Relaxed crystal structures

MnGa3As4 (I-42m), relaxed in r2SCAN:
{"group": "I-42m", "cell": {"a": 5.649, "c": 11.514}, "sites": [["Mn", "2a", 0, 0, 0], ["Ga", "2b", 0, 0, 0.5], ["Ga", "4d", 0, 0.5, 0.25], ["As", "8i", 0.2508, 0.2508, 0.1259]]}

MnCuGe (F-43m), relaxed in r2SCAN:
{"group": "F-43m", "cell": {"a": 5.732}, "sites": [["Mn", "4a", 0, 0, 0], ["Ge", "4b", 0.5, 0.5, 0.5], ["Cu", "4c", 0.25, 0.25, 0.25]]}

Mn2GeAs (P-6m2), relaxed in r2SCAN:
{"group": "P-6m2", "cell": {"a": 3.684, "c": 5.688}, "sites": [["Mn", "2g", 0, 0, 0.2482], ["Ge", "1c", "1/3", "2/3", 0], ["As", "1f", "2/3", "1/3", 0.5]]}

Mn2Ni3Ge2 (P-4m2), relaxed in r2SCAN:
{"group": "P-4m2", "cell": {"a": 3.986, "c": 5.761}, "sites": [["Mn", "2g", 0, 0.5, 0.2675], ["Ge", "2g", 0, 0.5, 0.7425], ["Ni", "1a", 0, 0, 0], ["Ni", "1b", 0.5, 0.5, 0], ["Ni", "1c", 0.5, 0.5, 0.5]]}

LiMnGe (F-43m), relaxed in r2SCAN:
{"group": "F-43m", "cell": {"a": 5.993}, "sites": [["Mn", "4a", 0, 0, 0], ["Li", "4b", 0.5, 0.5, 0.5], ["Ge", "4c", 0.25, 0.25, 0.25]]}

Li2MnGa (F-43m), relaxed in r2SCAN:
{"group": "F-43m", "cell": {"a": 6.205}, "sites": [["Mn", "4a", 0, 0, 0], ["Li", "4b", 0.5, 0.5, 0.5], ["Ga", "4c", 0.25, 0.25, 0.25], ["Li", "4d", 0.75, 0.75, 0.75]]}

MnCuGe (F-43m), relaxed in r2SCAN:
{"group": "F-43m", "cell": {"a": 5.801}, "sites": [["Mn", "4a", 0, 0, 0], ["Cu", "4b", 0.5, 0.5, 0.5], ["Ge", "4c", 0.25, 0.25, 0.25]]}

LiMnGe (P63/mmc), relaxed in r2SCAN:
{"group": "P6_3/mmc", "cell": {"a": 4.422, "c": 5.425}, "sites": [["Li", "2a", 0, 0, 0], ["Mn", "2c", "1/3", "2/3", 0.25], ["Ge", "2d", "1/3", "2/3", 0.75]]}

Fe8GaGe (P4/m), relaxed in r2SCAN:
{"group": "P4/m", "cell": {"a": 5.58, "c": 3.911}, "sites": [["Ga", "1a", 0, 0, 0], ["Ge", "1d", 0.5, 0.5, 0.5], ["Fe", "4j", 0.2005, 0.4028, 0], ["Fe", "4k", 0.7033, 0.8969, 0.5]]}

Co6GaGe (Fm-3m), relaxed in r2SCAN:
{"group": "Fm-3m", "cell": {"a": 7.19}, "sites": [["Ga", "4a", 0, 0, 0], ["Ge", "4b", 0.5, 0.5, 0.5], ["Co", "24d", 0, 0.25, 0.25]]}

Fe6GaGe (P-6m2), relaxed in r2SCAN:
{"group": "P-6m2", "cell": {"a": 5.164, "c": 4.22}, "sites": [["Ga", "1c", "1/3", "2/3", 0], ["Ge", "1f", "2/3", "1/3", 0.5], ["Fe", "3j", 0.8396, 0.1604, 0], ["Fe", "3k", 0.1602, 0.8398, 0.5]]}

Fe6GaGe (P4/mmm), relaxed in r2SCAN:
{"group": "P4/mmm", "cell": {"a": 4.249, "c": 5.363}, "sites": [["Ga", "1a", 0, 0, 0], ["Ge", "1d", 0.5, 0.5, 0.5], ["Fe", "1b", 0, 0, 0.5], ["Fe", "1c", 0.5, 0.5, 0], ["Fe", "4i", 0, 0.5, 0.2529]]}

Fe6GaGe (P4/mmm), relaxed in r2SCAN:
{"group": "P4/mmm", "cell": {"a": 3.812, "c": 6.685}, "sites": [["Ga", "1a", 0, 0, 0], ["Ge", "1d", 0.5, 0.5, 0.5], ["Fe", "1b", 0, 0, 0.5], ["Fe", "1c", 0.5, 0.5, 0], ["Fe", "4i", 0, 0.5, 0.2508]]}
